Relaxed structures: Pm-3m LuMg(100) on I4/mmm Sr3Ti2O7(001)

9 cells of LuMg(100) on 8 of Sr3Ti2O7(001), with [001] along [1-10]; the film is strained by −1.0% and −1.0% in the plane and +1.1% along its normal. The learned potential PET-MAD placed the film on the substrate, for up to three pairs of terminations. DFT then relaxed up to 6 Å on each side of the interface, with the rest of the substrate held and the rest of the film rigid, and the same atoms of each slab alone.

The interface (36 Lu, 36 Mg, 112 O, 48 Sr and 32 Ti atoms), relaxed in r2SCAN+rVV10:
264
Lattice="7.7921 7.7921 0 -7.7921 7.7921 0 0 0 48" pbc="T T F"
O -0.004 3.893 7.095
O 3.892 3.893 7.095
O -3.9 7.789 7.095
O -0.004 7.789 7.095
O 3.892 7.789 7.095
O 7.788 7.789 7.095
O -0.004 11.685 7.095
O 3.892 11.685 7.095
Sr -1.94 1.951 7.296
Sr -5.836 5.848 7.296
Sr -1.94 5.848 7.296
Sr 1.956 5.848 7.296
Sr -5.836 9.744 7.296
Sr -1.94 9.744 7.296
Sr 1.956 9.744 7.296
Sr -1.94 13.64 7.296
O -0.001 1.946 9.044
Ti -3.891 3.898 9.004
O -1.949 3.894 9.044
Ti 0.005 3.898 9.004
O 1.947 3.894 9.044
O -3.897 5.842 9.044
O -0.001 5.842 9.044
O 3.895 5.842 9.044
Ti -7.787 7.794 9.004
O -5.845 7.79 9.044
Ti -3.891 7.794 9.004
O -1.949 7.79 9.044
Ti 0.005 7.794 9.004
O 1.947 7.79 9.044
Ti 3.901 7.794 9.004
O 5.843 7.79 9.044
O -3.897 9.738 9.044
O -0.001 9.738 9.044
O 3.895 9.738 9.044
Ti -3.891 11.69 9.004
O -1.949 11.686 9.044
Ti 0.005 11.69 9.004
O 1.947 11.686 9.044
O -0.001 13.634 9.044
Sr -1.943 1.949 11.027
O -0.002 3.894 11.012
O 3.894 3.894 11.012
Sr -5.839 5.845 11.027
Sr -1.943 5.845 11.027
Sr 1.953 5.845 11.027
O -3.898 7.79 11.012
O -0.002 7.79 11.012
O 3.894 7.79 11.012
O 7.79 7.79 11.012
Sr -5.839 9.741 11.027
Sr -1.943 9.741 11.027
Sr 1.953 9.741 11.027
O -0.002 11.686 11.012
O 3.894 11.686 11.012
Sr -1.943 13.637 11.027
Ti 0 0 12.981
O 0 1.948 12.952
Ti -3.896 3.896 12.981
O -1.948 3.896 12.952
Ti 0 3.896 12.981
O 1.948 3.896 12.952
Ti 3.896 3.896 12.981
O -3.896 5.844 12.952
O 0 5.844 12.952
O 3.896 5.844 12.952
O -5.844 7.792 12.952
Ti -3.896 7.792 12.981
O -1.948 7.792 12.952
Ti 0 7.792 12.981
O 1.948 7.792 12.952
Ti 3.896 7.792 12.981
O 5.844 7.792 12.952
O -3.896 9.74 12.952
O 0 9.74 12.952
O 3.896 9.74 12.952
O -1.948 11.688 12.952
Ti 0 11.688 12.981
O 1.948 11.688 12.952
O 0 13.636 12.952
Sr -1.948 1.948 14.749
Sr 1.948 1.948 14.749
Sr -5.844 5.844 14.749
Sr -1.948 5.844 14.749
Sr 1.948 5.844 14.749
Sr 5.844 5.844 14.749
Sr -1.948 9.74 14.749
Sr 1.948 9.74 14.749
O 0 0 14.938
O -3.896 3.896 14.938
O 0 3.896 14.938
O 3.896 3.896 14.938
O -3.896 7.792 14.938
O 0 7.792 14.938
O 3.896 7.792 14.938
O 0 11.688 14.938
O -1.948 1.948 17.224
O 1.948 1.948 17.224
O -5.844 5.844 17.224
O -1.948 5.844 17.224
O 1.948 5.844 17.224
O 5.844 5.844 17.224
O -1.948 9.74 17.224
O 1.948 9.74 17.224
Sr 0 0 17.413
Sr -3.896 3.896 17.413
Sr 0 3.896 17.413
Sr 3.896 3.896 17.413
Sr -3.896 7.792 17.413
Sr 0 7.792 17.413
Sr 3.896 7.792 17.413
Sr 0 11.688 17.413
Ti -1.948 1.948 19.181
O 0 1.948 19.21
Ti 1.948 1.948 19.181
O -1.948 3.896 19.21
O 1.948 3.896 19.21
Ti -5.844 5.844 19.181
O -3.896 5.844 19.21
Ti -1.948 5.844 19.181
O 0 5.844 19.21
Ti 1.948 5.844 19.181
O 3.896 5.844 19.21
Ti 5.844 5.844 19.181
O -5.844 7.792 19.21
O -1.948 7.792 19.21
O 1.948 7.792 19.21
O 5.844 7.792 19.21
O -3.896 9.74 19.21
Ti -1.948 9.74 19.181
O 0 9.74 19.21
Ti 1.948 9.74 19.181
O 3.896 9.74 19.21
O -1.948 11.688 19.21
O 1.948 11.688 19.21
O 0 13.636 19.21
Sr -3.917 3.921 21.127
Sr -0.003 3.893 21.13
Sr -7.773 7.777 21.124
Sr -3.917 7.767 21.127
Sr -0.004 7.795 21.13
Sr 3.89 7.809 21.134
Sr -3.902 11.672 21.134
Sr 0.019 11.703 21.125
O 1.94 13.636 21.134
O 1.959 1.998 21.203
O -1.907 5.844 21.194
O 1.97 5.844 21.237
O 5.774 5.844 21.213
O 1.959 9.691 21.202
O 5.826 9.731 21.216
O -1.967 9.751 21.216
Ti -1.953 1.964 23.105
O -3.878 5.843 23.088
Ti -1.943 5.843 23.067
Ti 1.961 5.844 23.123
Ti 5.816 5.843 23.067
O -5.86 7.8 23.055
Ti -5.85 9.715 23.077
Ti -1.955 9.726 23.105
Ti 1.943 9.765 23.076
O 1.932 11.68 23.055
O -0.046 13.635 23.085
Ti 1.936 13.636 23.121
O -0.002 1.942 23.166
O -1.941 3.906 23.171
O 1.966 3.882 23.245
O 0.007 5.843 23.196
O -1.943 7.782 23.17
O 1.966 7.806 23.243
O 5.816 7.789 23.222
O -3.908 9.715 23.227
O -0.003 9.748 23.165
O 3.885 9.765 23.226
O -1.977 11.691 23.224
O 3.896 5.844 23.276
Sr 0.036 3.885 24.847
Sr -3.957 7.713 24.849
Sr 0.031 7.805 24.841
Sr -0.009 11.769 24.831
Sr -0.011 15.502 24.828
Sr -3.959 3.974 24.85
Sr 3.907 7.836 24.925
Sr -3.89 11.645 24.929
O 1.931 13.637 24.982
O -1.913 2.021 25.237
O -1.915 9.667 25.236
O -2.015 5.844 25.292
O 1.912 5.845 25.267
O -5.91 9.516 25.3
O 1.882 9.961 25.296
O -1.847 13.636 25.402
Lu -1.837 2.265 27.242
Lu -1.84 9.423 27.242
Lu -1.904 5.845 27.313
Lu 1.867 5.873 27.292
Lu -6.031 9.318 27.313
Lu 1.761 10.128 27.311
Lu -1.937 13.635 27.438
Mg 3.799 8.207 28.539
Mg -4.007 11.277 28.531
Lu 0.637 3.656 29.421
Lu 0.635 8.042 29.436
Mg -3.81 8.075 29.455
Mg 3.977 11.403 29.452
Mg 1.207 13.638 29.456
Mg 6.647 8.284 29.653
Mg -1.146 11.197 29.651
Mg 3.666 5.845 30.058
Mg -1.495 5.845 30.326
Lu -6.54 8.5 31.633
Lu 1.251 10.982 31.633
Lu 3.729 8.506 31.721
Lu -4.064 10.976 31.72
Lu -1.503 3.115 31.804
Lu -4.173 5.844 31.829
Lu -1.505 8.575 31.808
Lu -1.399 13.636 31.756
Lu 1.182 5.843 31.865
Mg 1.145 3.247 33.624
Mg -1.452 5.845 33.624
Mg 3.743 5.845 33.624
Mg -4.049 8.442 33.624
Mg 1.145 8.442 33.624
Mg 6.34 8.442 33.624
Mg -1.452 11.039 33.624
Mg 3.743 11.04 33.624
Mg 1.145 13.637 33.624
Lu -1.452 3.247 35.5
Lu -4.049 5.845 35.5
Lu 1.145 5.845 35.5
Lu -6.647 8.442 35.5
Lu -1.452 8.442 35.5
Lu 3.743 8.442 35.5
Lu -4.049 11.04 35.5
Lu 1.145 11.039 35.5
Lu -1.452 13.637 35.5
Mg 1.147 3.247 37.332
Mg -1.45 5.845 37.332
Mg 3.744 5.845 37.332
Mg -4.048 8.442 37.332
Mg 1.147 8.442 37.332
Mg 6.342 8.442 37.332
Mg -1.45 11.039 37.332
Mg 3.744 11.039 37.332
Mg 1.147 13.637 37.332
Lu -1.451 3.247 39.201
Lu -4.048 5.845 39.201
Lu 1.147 5.845 39.201
Lu -6.646 8.442 39.201
Lu -1.451 8.442 39.201
Lu 3.744 8.442 39.201
Lu -4.048 11.039 39.201
Lu 1.147 11.039 39.201
Lu -1.451 13.637 39.201
Mg 1.145 3.246 41.127
Mg -1.452 5.843 41.127
Mg 3.743 5.843 41.127
Mg -4.049 8.441 41.127
Mg 1.145 8.441 41.127
Mg 6.34 8.441 41.127
Mg -1.452 11.038 41.127
Mg 3.743 11.038 41.127
Mg 1.145 13.635 41.127

The strained slab of Pm-3m LuMg(100) alone (36 Lu and 36 Mg atoms), relaxed in r2SCAN+rVV10:
72
Lattice="7.7921 7.7921 0 -7.7921 7.7921 0 0 0 26.88" pbc="T T F"
Lu 0.941 5.844 6.684
Mg 3.858 8.442 6.902
Mg -3.933 11.04 6.903
Lu -1.571 3.258 6.988
Lu -4.137 5.844 7.031
Lu -6.755 8.43 6.998
Lu -1.572 8.43 6.987
Lu 1.038 11.051 6.996
Lu -1.519 13.636 7.028
Lu 1.202 3.382 8.66
Mg 3.531 5.845 8.705
Lu 1.202 8.307 8.659
Mg -1.421 5.845 8.776
Mg -4.179 8.546 8.793
Mg 6.249 8.464 8.8
Mg 3.612 10.935 8.793
Mg -1.542 11.016 8.8
Mg 1.046 13.636 8.827
Lu -4.113 5.844 10.621
Lu -1.533 3.266 10.662
Lu 1.048 5.845 10.741
Lu -1.533 8.422 10.662
Lu 3.68 8.435 10.74
Lu -6.756 8.466 10.65
Lu -4.112 11.046 10.739
Lu 1.036 11.015 10.651
Lu -1.544 13.636 10.676
Mg 1.062 3.247 12.565
Mg -1.535 5.844 12.565
Mg 3.659 5.844 12.565
Mg -4.133 8.442 12.565
Mg 1.062 8.442 12.565
Mg 6.257 8.442 12.565
Mg -1.535 11.039 12.565
Mg 3.659 11.039 12.565
Mg 1.062 13.636 12.565
Lu -1.536 3.247 14.44
Lu -4.133 5.844 14.44
Lu 1.062 5.844 14.44
Lu -6.73 8.442 14.44
Lu -1.535 8.442 14.44
Lu 3.659 8.442 14.44
Lu -4.133 11.039 14.44
Lu 1.062 11.039 14.44
Lu -1.536 13.636 14.44
Mg 1.064 3.247 16.273
Mg -1.534 5.844 16.273
Mg 3.661 5.844 16.273
Mg -4.131 8.441 16.273
Mg 1.063 8.441 16.273
Mg 6.258 8.441 16.273
Mg -1.534 11.039 16.273
Mg 3.661 11.039 16.273
Mg 1.063 13.636 16.273
Lu -1.534 3.247 18.142
Lu -4.132 5.844 18.142
Lu 1.063 5.844 18.142
Lu -6.729 8.441 18.142
Lu -1.534 8.441 18.142
Lu 3.661 8.441 18.142
Lu -4.132 11.039 18.142
Lu 1.063 11.039 18.142
Lu -1.534 13.636 18.142
Mg 1.062 3.245 20.067
Mg -1.536 5.843 20.067
Mg 3.659 5.843 20.067
Mg -4.133 8.44 20.067
Mg 1.062 8.44 20.067
Mg 6.256 8.44 20.067
Mg -1.536 11.038 20.067
Mg 3.659 11.038 20.067
Mg 1.062 13.635 20.067

The interface (36 Lu, 36 Mg, 112 O, 48 Sr and 32 Ti atoms), relaxed in r2SCAN+rVV10:
264
Lattice="7.7921 7.7921 0 -7.7921 7.7921 0 0 0 48" pbc="T T F"
O -0.004 3.893 7.246
O 3.892 3.893 7.246
O -3.9 7.789 7.246
O -0.004 7.789 7.246
O 3.892 7.789 7.246
O 7.788 7.789 7.246
O -0.004 11.685 7.246
O 3.892 11.685 7.246
Sr -1.94 1.951 7.447
Sr -5.836 5.848 7.447
Sr -1.94 5.848 7.447
Sr 1.956 5.848 7.447
Sr -5.836 9.744 7.447
Sr -1.94 9.744 7.447
Sr 1.956 9.744 7.447
Sr -1.94 13.64 7.447
O -0.001 1.946 9.195
Ti -3.891 3.898 9.156
O -1.949 3.894 9.195
Ti 0.005 3.898 9.156
O 1.947 3.894 9.195
O -3.897 5.842 9.195
O -0.001 5.842 9.195
O 3.895 5.842 9.195
Ti -7.787 7.794 9.156
O -5.845 7.79 9.195
Ti -3.891 7.794 9.156
O -1.949 7.79 9.195
Ti 0.005 7.794 9.156
O 1.947 7.79 9.195
Ti 3.901 7.794 9.156
O 5.843 7.79 9.195
O -3.897 9.738 9.195
O -0.001 9.738 9.195
O 3.895 9.738 9.195
Ti -3.891 11.69 9.156
O -1.949 11.686 9.195
Ti 0.005 11.69 9.156
O 1.947 11.686 9.195
O -0.001 13.634 9.195
Sr -1.943 1.949 11.178
O -0.002 3.894 11.163
O 3.894 3.894 11.163
Sr -5.839 5.845 11.178
Sr -1.943 5.845 11.178
Sr 1.953 5.845 11.178
O -3.898 7.79 11.163
O -0.002 7.79 11.163
O 3.894 7.79 11.163
O 7.79 7.79 11.163
Sr -5.839 9.741 11.178
Sr -1.943 9.741 11.178
Sr 1.953 9.741 11.178
O -0.002 11.686 11.163
O 3.894 11.686 11.163
Sr -1.943 13.637 11.178
Ti 0 0 13.132
O 0 1.948 13.103
Ti -3.896 3.896 13.132
O -1.948 3.896 13.103
Ti 0 3.896 13.132
O 1.948 3.896 13.103
Ti 3.896 3.896 13.132
O -3.896 5.844 13.103
O 0 5.844 13.103
O 3.896 5.844 13.103
O -5.844 7.792 13.103
Ti -3.896 7.792 13.132
O -1.948 7.792 13.103
Ti 0 7.792 13.132
O 1.948 7.792 13.103
Ti 3.896 7.792 13.132
O 5.844 7.792 13.103
O -3.896 9.74 13.103
O 0 9.74 13.103
O 3.896 9.74 13.103
O -1.948 11.688 13.103
Ti 0 11.688 13.132
O 1.948 11.688 13.103
O 0 13.636 13.103
Sr -1.948 1.948 14.901
Sr 1.948 1.948 14.901
Sr -5.844 5.844 14.901
Sr -1.948 5.844 14.901
Sr 1.948 5.844 14.901
Sr 5.844 5.844 14.901
Sr -1.948 9.74 14.901
Sr 1.948 9.74 14.901
O 0 0 15.089
O -3.896 3.896 15.089
O 0 3.896 15.089
O 3.896 3.896 15.089
O -3.896 7.792 15.089
O 0 7.792 15.089
O 3.896 7.792 15.089
O 0 11.688 15.089
O -1.948 1.948 17.376
O 1.948 1.948 17.376
O -5.844 5.844 17.376
O -1.948 5.844 17.376
O 1.948 5.844 17.376
O 5.844 5.844 17.376
O -1.948 9.74 17.376
O 1.948 9.74 17.376
Sr 0 0 17.564
Sr -3.896 3.896 17.564
Sr 0 3.896 17.564
Sr 3.896 3.896 17.564
Sr -3.896 7.792 17.564
Sr 0 7.792 17.564
Sr 3.896 7.792 17.564
Sr 0 11.688 17.564
Ti -1.948 1.948 19.332
Ti 1.948 1.948 19.332
Ti -5.844 5.844 19.332
Ti -1.948 5.844 19.332
Ti 1.948 5.844 19.332
Ti 5.844 5.844 19.332
Ti -1.948 9.74 19.332
Ti 1.948 9.74 19.332
O 0 1.948 19.362
O -1.948 3.896 19.362
O 1.948 3.896 19.362
O -3.896 5.844 19.362
O 0 5.844 19.362
O 3.896 5.844 19.362
O -5.844 7.792 19.362
O -1.948 7.792 19.362
O 1.948 7.792 19.362
O 5.844 7.792 19.362
O -3.896 9.74 19.362
O 0 9.74 19.362
O 3.896 9.74 19.362
O -1.948 11.688 19.362
O 1.948 11.688 19.362
O 0 13.636 19.362
Sr -0.007 0.007 21.296
O -1.96 1.96 21.339
Sr -3.881 3.881 21.304
Sr 0.014 3.907 21.289
Sr 3.894 3.898 21.286
O -1.984 5.808 21.337
O 1.939 5.854 21.274
Sr -3.879 7.816 21.295
Sr 0.004 7.787 21.294
Sr 3.885 7.778 21.289
O -5.847 9.703 21.32
O -1.947 9.74 21.29
O 1.985 9.777 21.337
Sr -0.024 11.671 21.295
O -1.911 13.639 21.32
O -5.841 5.841 21.37
O 1.947 3.891 23.2
O -0.012 5.844 23.223
O 3.901 5.845 23.2
O -1.954 7.775 23.244
O 1.948 7.804 23.223
O 0.017 9.746 23.244
Ti -1.929 1.929 23.294
O 0.013 1.938 23.251
Ti 1.947 1.97 23.255
O -1.947 3.886 23.349
Ti -5.837 5.837 23.283
Ti -1.929 5.849 23.266
Ti 1.95 5.842 23.293
Ti 5.821 5.845 23.255
O -5.835 7.79 23.345
O 5.854 7.779 23.252
O -3.908 9.736 23.253
Ti -1.948 9.74 23.302
Ti 1.943 9.721 23.266
O 3.906 9.739 23.35
O -1.943 11.701 23.253
O 0.003 13.627 23.345
O -3.893 5.834 23.354
O 1.958 11.686 23.354
Sr -3.897 3.897 25.038
Sr 0.015 3.949 25.023
Sr -7.743 7.743 25.021
Sr -3.885 7.79 25.019
Sr 3.841 7.776 25.025
Sr -3.872 11.664 25.025
Sr 0.002 11.677 25.019
O 1.951 5.841 25.14
Sr -0.018 7.81 25.063
O -1.945 9.737 25.15
O -1.817 1.818 25.275
O 1.937 2.094 25.279
O -1.84 5.891 25.313
O 5.699 5.856 25.279
O 1.903 9.633 25.314
O -5.85 5.851 25.38
Mg -1.586 1.589 27.224
Mg 1.864 2.373 27.237
Mg 5.422 5.929 27.238
Mg -1.721 5.906 27.309
Mg 1.888 9.516 27.31
Mg -5.818 5.819 27.399
Mg -3.264 8.764 28.128
Mg -0.966 11.061 28.13
Mg -3.504 3.509 28.299
Lu 1.772 6.026 29.019
Lu -0.649 3.475 29.569
Lu -0.594 8.391 29.623
Lu 4.321 8.445 29.57
Lu -3.651 11.447 29.583
Lu -6.079 8.544 29.791
Lu -0.747 13.877 29.79
Lu -3.51 6.127 29.857
Lu 1.67 11.306 29.858
Mg -3.364 3.369 31.49
Mg 1.752 3.507 31.549
Mg -0.737 5.968 31.537
Mg 4.289 6.045 31.549
Mg 1.828 8.534 31.538
Mg -3.356 8.756 31.491
Mg -0.959 11.153 31.491
Mg -0.895 0.9 31.581
Mg -6.038 6.042 31.7
Lu -0.831 3.433 33.432
Lu -3.429 6.031 33.432
Lu 1.766 6.031 33.432
Lu -6.026 8.628 33.432
Lu -0.831 8.628 33.432
Lu 4.364 8.628 33.432
Lu -3.429 11.225 33.432
Lu 1.766 11.225 33.432
Lu -0.831 13.823 33.432
Mg -0.831 0.836 35.308
Mg -3.429 3.433 35.308
Mg 1.766 3.433 35.308
Mg -6.026 6.031 35.308
Mg -0.831 6.031 35.308
Mg 4.364 6.031 35.308
Mg -3.429 8.628 35.308
Mg 1.766 8.628 35.308
Mg -0.831 11.225 35.308
Lu -0.833 3.434 37.151
Lu -3.43 6.031 37.151
Lu 1.764 6.031 37.151
Lu -6.028 8.628 37.151
Lu -0.833 8.628 37.151
Lu 4.362 8.628 37.151
Lu -3.43 11.226 37.151
Lu 1.764 11.226 37.151
Lu -0.833 13.823 37.151
Mg -0.829 0.839 38.995
Mg -3.427 3.436 38.995
Mg 1.768 3.436 38.995
Mg -6.024 6.034 38.995
Mg -0.829 6.034 38.995
Mg 4.365 6.034 38.995
Mg -3.427 8.631 38.995
Mg 1.768 8.631 38.995
Mg -0.829 11.228 38.995
Lu -0.828 3.434 40.843
Lu -3.426 6.032 40.843
Lu 1.769 6.032 40.843
Lu -6.023 8.629 40.843
Lu -0.828 8.629 40.843
Lu 4.366 8.629 40.843
Lu -3.425 11.226 40.843
Lu 1.769 11.226 40.843
Lu -0.828 13.824 40.843

The strained slab of Pm-3m LuMg(100) alone (36 Lu and 36 Mg atoms), relaxed in r2SCAN+rVV10:
72
Lattice="7.7921 7.7921 0 -7.7921 7.7921 0 0 0 26.88" pbc="T T F"
Mg -0.811 0.81 6.832
Mg -3.408 3.407 6.832
Mg 1.786 3.407 6.832
Mg -6.006 6.005 6.832
Mg -0.811 6.005 6.832
Mg 4.384 6.005 6.832
Mg -3.408 8.602 6.832
Mg 1.786 8.602 6.832
Mg -0.811 11.2 6.832
Lu -0.811 3.408 8.837
Lu -3.408 6.005 8.837
Lu 1.787 6.005 8.837
Lu -6.006 8.602 8.837
Lu -0.811 8.602 8.837
Lu 4.384 8.602 8.837
Lu -3.408 11.2 8.837
Lu 1.786 11.2 8.837
Lu -0.811 13.797 8.837
Mg -0.811 0.81 10.706
Mg -3.408 3.408 10.706
Mg 1.786 3.408 10.706
Mg -6.006 6.005 10.706
Mg -0.811 6.005 10.706
Mg 4.384 6.005 10.706
Mg -3.408 8.602 10.706
Mg 1.786 8.602 10.706
Mg -0.811 11.2 10.706
Lu -0.811 3.408 12.549
Lu -3.408 6.005 12.549
Lu 1.786 6.005 12.549
Lu -6.006 8.602 12.549
Lu -0.811 8.602 12.549
Lu 4.384 8.602 12.549
Lu -3.408 11.2 12.549
Lu 1.786 11.2 12.549
Lu -0.811 13.797 12.549
Mg -0.811 0.81 14.425
Mg -3.408 3.408 14.425
Mg 1.786 3.408 14.425
Mg -6.006 6.005 14.425
Mg -0.811 6.005 14.425
Mg 4.384 6.005 14.425
Mg -3.409 8.602 14.425
Mg 1.786 8.602 14.425
Mg -0.811 11.2 14.425
Lu -0.813 3.408 16.269
Lu -3.41 6.005 16.269
Lu 1.784 6.005 16.269
Lu -6.008 8.603 16.269
Lu -0.813 8.603 16.269
Lu 4.382 8.603 16.269
Lu -3.41 11.2 16.269
Lu 1.784 11.2 16.269
Lu -0.813 13.797 16.269
Mg -0.809 0.813 18.112
Mg -3.407 3.411 18.112
Mg 1.788 3.411 18.112
Mg -6.004 6.008 18.112
Mg -0.809 6.008 18.112
Mg 4.385 6.008 18.112
Mg -3.407 8.605 18.112
Mg 1.788 8.605 18.112
Mg -0.809 11.203 18.112
Lu -0.808 3.408 19.96
Lu -3.405 6.006 19.96
Lu 1.789 6.006 19.96
Lu -6.003 8.603 19.96
Lu -0.808 8.603 19.96
Lu 4.387 8.603 19.96
Lu -3.405 11.201 19.96
Lu 1.789 11.201 19.96
Lu -0.808 13.798 19.96
